Relaxed surfaces of Nb2O5 (P21/c)

Miller indices refer to the conventional cell with roughly a = 4.0 Å, b = 7.3 Å, c = 6.2 Å, beta = 90.3°. A slab's termination, or an adsorbate's site, needn't be the most stable one. Unless it was free, the lattice is the bulk crystal's, which may come from another functional.

A (011) slab (12 Nb and 30 O atoms), relaxed in r2SCAN:
42
Lattice="3.8445 0 0 0.0317 9.5892 0 0 0 28.6519" pbc="T T F"
O 1.898 2.33 7.278
O 3.816 4.419 7.314
Nb 0.087 2.528 7.805
O 3.808 0.788 8.639
O 1.926 5.603 8.807
Nb 0.101 5.444 8.93
O 3.828 7.442 9.181
O 0.092 3.307 9.513
Nb 3.751 9.085 10.034
O 1.922 9.254 10.288
O 3.853 5.214 10.89
O 1.943 3.182 11.537
Nb 3.759 3.264 11.63
O 0.027 1.289 11.739
O 0.029 8.323 12.024
O 1.986 6.409 12.284
Nb 0.186 6.43 12.478
O 0.042 4.375 13.202
Nb 0.129 0.275 13.423
O 1.965 9.569 13.549
O 0.016 1.989 14.326
O 0.032 6.784 14.326
O 1.943 3.999 15.103
Nb 3.747 3.704 15.229
O 3.866 9.193 15.45
Nb 3.722 7.137 16.173
O 1.922 7.159 16.368
O 0.034 5.245 16.628
O 3.849 2.69 16.913
Nb 0.117 0.715 17.021
O 1.933 0.797 17.115
O 0.055 8.354 17.762
O 1.986 4.314 18.364
Nb 0.156 4.483 18.618
O 3.784 0.671 19.139
O 0.08 6.125 19.471
Nb 3.807 8.123 19.722
O 1.982 7.965 19.844
O 0.068 3.19 20.013
Nb 3.789 1.451 20.847
O 0.092 9.149 21.338
O 1.978 1.648 21.374

A (100) slab (12 Nb and 30 O atoms), relaxed in r2SCAN:
42
Lattice="6.1768 0 0 0 7.3349 0 0 0 26.3294" pbc="T T F"
O 1.715 4.712 7.152
O 4.803 6.29 7.152
Nb 1.656 4.582 8.838
Nb 4.745 6.421 8.838
O 5.515 1.15 8.965
O 2.427 2.517 8.965
O 6.099 3.692 9.14
O 3.704 4.664 9.14
O 0.616 6.339 9.14
O 3.01 7.31 9.14
Nb 1.358 0.876 9.458
Nb 4.446 2.791 9.458
O 1.788 4.665 11.149
O 4.876 6.337 11.149
O 1.275 1.062 11.191
O 4.363 2.606 11.191
Nb 1.71 4.562 12.9
Nb 4.798 6.441 12.9
O 3.108 0 13.165
O 5.54 1.057 13.173
O 2.451 2.61 13.173
O 0.02 3.667 13.165
O 3.765 4.725 13.156
O 0.677 6.278 13.156
Nb 1.418 0.894 13.429
Nb 4.506 2.773 13.429
O 1.853 4.729 15.139
O 4.941 6.273 15.139
O 1.34 0.998 15.18
O 4.429 2.67 15.18
Nb 1.77 4.544 16.872
Nb 4.858 6.458 16.872
O 3.206 0.025 17.19
O 5.6 0.996 17.189
O 2.512 2.671 17.189
O 0.118 3.643 17.19
O 3.79 4.818 17.365
O 0.701 6.185 17.365
Nb 1.472 0.914 17.492
Nb 4.56 2.753 17.492
O 1.413 1.045 19.178
O 4.502 2.623 19.178

A (010) slab (16 Nb and 40 O atoms), relaxed in r2SCAN:
56
Lattice="7.2587 0 0 -3.22 6.5428 0 0 0 29.4498" pbc="T T F"
O -2.082 5.849 6.588
Nb -1.683 5.448 8.176
O 2.608 0.837 8.312
O 4.424 3.812 8.259
O 0.034 4.532 8.38
O 5.441 1.167 8.471
Nb 3.815 2.094 8.847
O -2.703 6.218 9.834
O 2.449 3.026 10.022
Nb 0.852 4.199 10.048
Nb 6.275 0.822 10.148
O 1.822 5.713 10.223
O -0.156 2.427 10.268
O 4.403 1.763 10.745
O -0.718 4.954 11.004
Nb 3.022 2.518 11.99
Nb -2.085 5.706 11.97
O 6.623 0.372 12.129
O 1.983 1.01 12.12
O 1.42 3.694 12.14
O 4.052 4.264 12.16
O 4.078 1.955 13.604
O -0.618 2.623 13.639
O -1.16 5.306 13.661
Nb 0.495 4.043 13.82
O 1.472 5.855 13.761
Nb 5.757 0.777 13.859
O 1.991 3.194 14.68
O 0.028 0.078 14.77
Nb 3.521 2.495 15.591
Nb -1.695 5.772 15.63
O 4.586 3.959 15.689
O 2.637 0.649 15.811
O 5.2 1.316 15.846
O -0.041 4.508 15.789
O 0.036 2.262 17.33
O 2.655 2.9 17.321
O 2.006 5.55 17.29
O -2.621 6.12 17.31
Nb 6.256 0.753 17.46
Nb 0.884 4.108 17.48
O -0.483 4.86 18.446
O 4.875 1.509 18.705
O 2.175 0.844 19.182
O 4.236 4.101 19.226
Nb 3.003 2.449 19.302
O 6.829 0.246 19.427
Nb -2.052 5.615 19.402
O 1.502 3.596 19.615
Nb 5.463 1.178 20.603
O 3.837 2.104 20.979
O -0.588 2.435 21.138
O -1.235 5.282 21.07
O 1.634 6.002 21.191
Nb 0.483 4.366 21.274
O 0.881 3.965 22.862

A (10-2) slab (20 Nb and 50 O atoms), relaxed in r2SCAN with the first 38 atoms held:
70
Lattice="7.3349 0 0 0 9.8874 0 0 0 29.6654" pbc="T T F"
O 6.303 3.449 11.918
O 4.7 8.393 11.918
O 4.793 1.23 12.193
O 6.209 6.173 12.193
O 3.667 3.883 12.431
O 0 8.827 12.431
O 1.126 1.593 12.669
O 2.542 6.537 12.669
O 1.032 4.318 12.944
O 2.635 9.261 12.944
Nb 6.44 4.855 13.431
Nb 4.562 9.799 13.431
Nb 2.773 4.853 13.833
Nb 0.895 9.797 13.833
O 6.303 0.447 14.32
O 4.7 5.391 14.32
O 6.209 3.171 14.595
O 4.793 8.115 14.595
O 3.667 0.881 14.833
O 0 5.825 14.833
O 2.542 3.535 15.07
O 1.126 8.479 15.07
O 1.032 1.316 15.346
O 2.635 6.259 15.346
Nb 6.44 1.853 15.833
Nb 4.562 6.797 15.833
Nb 2.773 1.851 16.234
Nb 0.895 6.795 16.234
O 4.7 2.389 16.721
O 6.303 7.333 16.721
O 6.209 0.169 16.997
O 4.793 5.113 16.997
O 0 2.823 17.234
O 3.667 7.767 17.234
O 2.542 0.533 17.472
O 1.126 5.477 17.472
O 2.635 3.257 17.747
O 1.032 8.201 17.747
O 6.109 0.923 7.337
O 4.894 5.866 7.337
Nb 5.965 0.772 9.025
Nb 5.037 5.716 9.025
O 4.274 1.335 9.645
O 4.934 3.897 9.627
O 6.728 6.279 9.645
O 6.068 8.841 9.627
O 7.242 1.829 10.008
O 3.76 6.772 10.008
O 2.394 3.043 10.538
O 1.274 7.987 10.538
Nb 4.26 2.78 10.966
Nb 6.742 7.724 10.966
Nb 0.729 2.8 11.439
Nb 2.938 7.743 11.439
Nb 4.397 3.907 18.226
Nb 6.606 8.85 18.226
Nb 0.593 3.927 18.699
Nb 3.074 8.87 18.699
O 6.061 3.663 19.128
O 4.941 8.607 19.128
O 3.575 4.878 19.658
O 0.093 9.822 19.658
O 3.061 0.427 20.021
O 1.267 2.81 20.039
O 0.607 5.371 20.021
O 2.401 7.753 20.039
Nb 1.37 0.991 20.641
Nb 2.297 5.934 20.641
O 1.226 0.84 22.328
O 2.441 5.784 22.328

A (121) slab (40 Nb and 100 O atoms), relaxed in r2SCAN with the first 46 atoms held:
140
Lattice="10.343 0 0 4.5195 13.7959 0 0 0 27.0382" pbc="T T F"
O 7.762 2.379 11.887
O 10.022 9.277 11.887
O 4.775 0.601 12.04
O 2.183 1.997 12.046
O 7.035 7.499 12.04
O 4.443 8.895 12.046
O 9.672 0.176 12.324
O 8.132 5.018 12.273
O 4.861 6.046 12.298
O 11.932 7.073 12.324
O 10.392 11.916 12.273
O 7.12 12.944 12.298
O 5.278 3.197 12.551
O 2.686 4.593 12.557
O 7.538 10.095 12.551
O 4.946 11.491 12.557
O 10.042 2.815 12.71
O 12.302 9.713 12.71
O 7.052 0.446 13.519
Nb 8.658 1.509 13.523
Nb 4.524 4.568 13.485
Nb 7.706 6.282 13.515
O 9.312 7.344 13.519
Nb 10.917 8.407 13.523
Nb 6.784 11.466 13.485
Nb 9.966 13.18 13.515
Nb 1.497 3.223 13.553
Nb 3.757 10.121 13.553
O 6.321 4.976 14.328
O 8.581 11.874 14.328
O 3.334 3.198 14.481
O 11.086 4.594 14.488
O 5.594 10.096 14.481
O 13.345 11.492 14.488
O 4.432 0.717 14.714
O 1.16 1.745 14.74
O 6.692 7.615 14.714
O 3.42 8.643 14.74
O 8.231 2.772 14.766
O 10.491 9.67 14.766
O 9.329 0.292 14.998
O 3.837 5.794 14.992
O 11.589 7.19 14.998
O 6.097 12.692 14.992
O 8.602 5.412 15.152
O 10.861 12.31 15.152
O 12.211 8.045 7.103
O 0.756 0.706 7.462
O 3.089 2.664 7.526
O 12.591 11.743 7.455
O 9.931 12.778 7.462
O 8.205 0.817 7.619
O 5.246 4.551 7.598
O 10.543 4.7 7.808
O 8.108 6.064 7.784
O 7.269 10.885 7.803
Nb 11.755 13.016 8.223
O 4.27 9.132 8.276
Nb 9.849 0.942 8.59
Nb 6.69 5.126 8.633
Nb 3.994 3.443 8.732
Nb 12.827 8.255 8.676
Nb 8.831 11.813 8.653
Nb 5.806 10.103 8.761
Nb 9.776 5.771 8.881
O 11.509 6.773 9.385
O 13.59 13.175 9.509
O 5.918 6.396 9.621
O 10.713 11.855 9.631
O 8.034 13.062 9.605
O 5.997 3.425 9.721
O 8.31 4.555 9.669
O 11.856 9.508 9.67
O 9.805 2.463 9.838
O 2.911 4.551 9.785
O 8.745 10.217 9.828
O 5.283 11.4 9.838
O 6.693 0.687 9.962
O 4.036 1.875 10.048
O 6.426 8.892 10.045
O 8.954 7.428 10.107
O 3.461 7.139 10.218
O 1.069 0.233 10.263
O 10.605 4.942 10.828
Nb 5.894 1.91 10.958
Nb 2.043 5.884 10.978
Nb 8.338 8.834 11.02
Nb 2.812 0.614 11.069
Nb 9.151 3.607 11.146
Nb 11.4 10.704 11.1
Nb 4.296 12.716 11.102
Nb 5.214 7.508 11.176
O 13.018 11.569 11.262
O 7.865 10.017 15.776
Nb 0.806 0.283 15.862
Nb 7.212 4.184 15.892
Nb 6.244 8.871 15.936
Nb 9.483 10.883 15.939
Nb 3.209 7.177 15.969
Nb 12.545 12.753 16.018
Nb 3.977 1.907 16.06
Nb 10.469 5.881 16.08
O 5.758 2.849 16.21
O 2.56 0.652 16.82
O 4.952 7.558 16.775
O 7.41 0.363 16.931
O 1.984 5.916 16.99
O 14.457 12.695 16.993
O 9.67 7.104 17.076
O 6.559 5.328 17.201
O 5.257 10.187 17.2
O 12.138 11.37 17.21
O 3.11 3.24 17.253
O 10.366 4.366 17.317
O 10.446 1.395 17.417
O 8.054 3.236 17.369
O 12.85 8.524 17.433
O 10.17 9.732 17.408
O 9.027 12.078 17.368
O 7.293 8.412 17.529
O 4.855 1.018 17.653
Nb 6.588 2.02 18.157
Nb 2.026 4.348 18.306
Nb 4.734 11.484 18.277
Nb 9.673 2.665 18.405
Nb 6.514 6.849 18.448
Nb 12.053 9.774 18.385
Nb 8.057 13.332 18.363
Nb 9.128 8.571 18.815
O 6.27 12.455 18.762
O 5.821 3.09 19.23
O 13.614 10.702 19.236
O 8.255 1.726 19.254
O 11.118 3.24 19.44
O 8.159 6.974 19.419
O 2.931 5.127 19.512
O 5.265 7.085 19.576
O 10.952 8.809 19.576
O 8.292 9.844 19.584
O 8.672 13.542 19.935

A (11-1) slab (16 Nb and 40 O atoms), relaxed in r2SCAN with the first 28 atoms held:
56
Lattice="7.2922 0 0 -2.0435 8.0252 0 0 0 29.3875" pbc="T T F"
O 5.247 3.773 11.824
Nb -1.247 5.633 11.925
O 6.752 1.265 12.155
O -0.579 7.509 12.448
Nb 3.421 3.256 12.651
O 2.084 7.336 13.069
O 2.044 2.031 13.206
O 4.668 6.043 13.206
O -0.04 4.751 13.342
Nb 0.666 0.806 13.76
O 2.622 4.578 13.963
O 4.627 2.796 14.256
Nb 3.29 6.453 14.486
O 6.132 0.288 14.587
O -0.002 2.452 14.801
Nb 0.797 4.312 14.901
O -0.54 7.969 15.131
O 1.465 6.188 15.425
Nb 5.465 1.934 15.627
O 4.128 6.014 16.045
O 4.087 0.709 16.182
O -0.581 4.722 16.182
O 2.003 3.43 16.319
Nb 0.666 7.51 16.737
O 4.666 3.256 16.939
O 6.671 1.475 17.232
Nb 5.334 5.132 17.463
O -1.16 6.992 17.563
O 4.615 7.098 7.469
O 0.29 5.431 8.325
O 3.042 5.169 8.747
Nb 3.964 6.864 9.012
O 5.994 0.854 9.503
Nb 1.334 4.971 9.584
O 2.087 7.124 10.027
O 0.172 3.301 10.126
O 5.232 6.231 10.355
Nb 6.111 2.188 10.752
O 0.476 5.877 11.142
O 2.62 4.116 11.329
O 3.964 1.576 11.391
Nb 1.248 7.799 11.574
Nb 2.839 2.966 17.813
O 2.167 1.163 17.996
O 1.467 6.649 18.058
O 3.612 4.888 18.246
Nb 0.02 0.552 18.636
O -1.145 4.534 19.032
O 3.915 7.464 19.261
O 2 3.641 19.36
Nb 2.753 5.794 19.803
O 0.137 1.886 19.884
Nb 0.123 3.901 20.375
O 1.045 5.597 20.64
O 3.797 5.334 21.062
O -0.528 3.667 21.919

A (210) slab (24 Nb and 60 O atoms), relaxed in r2SCAN with the first 42 atoms held:
84
Lattice="6.1768 0 0 -0.0197 15.1651 0 0 0 28.7413" pbc="T T F"
O 3.088 7.095 11.761
O 5.505 8.098 12.008
O 1.255 0.6 12.054
Nb 1.388 7.928 12.111
O 4.343 1.969 12.413
O 2.416 9.648 12.414
Nb 4.477 9.745 12.587
O 0 10.643 12.691
Nb 1.7 11.54 12.795
O 1.853 4.151 12.968
O 3.76 11.638 12.967
O 4.942 5.521 13.327
Nb 4.788 13.357 13.271
O 0.672 13.188 13.373
O 3.088 14.191 13.62
O 5.525 0.028 13.867
O 1.255 7.695 13.914
Nb 1.388 15.024 13.97
O 2.436 1.578 14.274
O 4.343 9.065 14.273
Nb 4.497 1.676 14.446
O 0.02 2.573 14.55
Nb 1.72 3.471 14.654
O 3.78 3.568 14.826
O 1.853 11.247 14.828
Nb 4.808 5.288 15.13
O 0.692 5.118 15.233
O 4.942 12.616 15.187
O 3.108 6.121 15.48
O 5.525 7.123 15.727
Nb 1.408 6.954 15.83
O 1.255 14.79 15.773
O 4.363 0.995 16.132
O 2.436 8.674 16.133
Nb 4.497 8.771 16.306
O 0.02 9.668 16.41
Nb 1.72 10.566 16.513
O 1.873 3.177 16.687
O 3.78 10.663 16.686
O 4.961 4.547 17.046
Nb 4.808 12.383 16.99
O 0.692 12.214 17.092
O 1.33 13.049 6.825
O 4.843 0.177 7.464
Nb 1.383 12.826 8.491
O 2.597 11.318 8.734
O 5.538 12.584 8.944
O 1.634 5.187 9.064
O 3.188 13.718 9.07
Nb 4.855 14.848 9.068
O 0.781 14.632 9.256
O 4.822 6.596 9.571
O 5.798 1.512 9.906
Nb 3.946 11.959 9.91
O 3.48 0.864 9.985
Nb 1.472 0.951 10.329
O 2.158 2.727 10.341
O 4.416 10.35 10.604
Nb 1.531 4.638 10.668
Nb 4.298 2.68 10.784
O 5.84 3.92 10.79
O 3.547 4.53 10.977
O 2.098 12.177 11.118
Nb 4.782 6.157 11.213
O 0.67 6.266 11.391
O 4.728 13.362 11.394
O 3.171 13.14 17.458
O 1.288 6.719 17.695
O 5.535 14.08 17.675
O 4.312 8.094 17.886
Nb 1.404 14.187 17.901
O 2.642 0.621 18.095
O 0.354 1.239 18.327
Nb 1.878 2.51 18.336
Nb 4.659 0.561 18.428
Nb 4.651 4.289 18.777
O 3.933 2.449 18.905
O 2.713 4.511 18.972
O 0.419 3.643 19.19
Nb 1.133 5.715 19.349
O 1.34 13.711 19.531
O 5.367 5.757 19.688
O 4.535 15.075 19.993
O 1.741 6.524 20.707

A (110) slab (12 Nb and 30 O atoms), relaxed in r2SCAN with the first 18 atoms held:
42
Lattice="6.1768 0 0 -0.0197 8.2813 0 0 0 26.712" pbc="T T F"
O 2.416 2.341 11.49
O 4.922 6.396 11.452
Nb 4.477 2.397 11.679
O 0 3.248 11.982
Nb 1.7 4.1 12.285
O 1.255 0.101 12.512
O 3.76 4.156 12.475
O 4.343 1.355 13.169
O 0.672 5.575 13.219
Nb 4.788 5.763 13.157
O 3.088 6.497 13.685
O 1.853 3.357 14.2
Nb 1.388 7.23 14.213
O 5.505 7.418 14.15
O 2.436 0.556 14.895
O 4.942 4.611 14.858
Nb 4.497 0.612 15.084
O 0.02 1.464 15.387
O 1.763 7.068 7.173
O 2.719 4.454 7.667
O 5.014 8.062 8.083
O 6.023 5.129 8.151
Nb 1.601 5.975 8.446
Nb 4.275 4.611 8.647
O 3.57 6.211 9.31
O 4.319 3.235 9.796
O 0.919 7.418 9.793
Nb 4.994 7.765 9.758
O 3.431 0.422 10.419
O 5.859 1.19 10.554
O 1.721 4.923 10.705
Nb 1.569 0.685 10.891
Nb 1.689 2.402 15.689
O 1.212 6.616 15.966
O 3.7 2.191 16.22
O 4.316 7.736 16.355
Nb 4.515 4.013 16.491
O 2.618 4.295 16.688
O 0.356 3.356 16.876
Nb 0.998 5.306 17.394
O 5.212 5.25 17.695
O 1.595 5.754 18.916
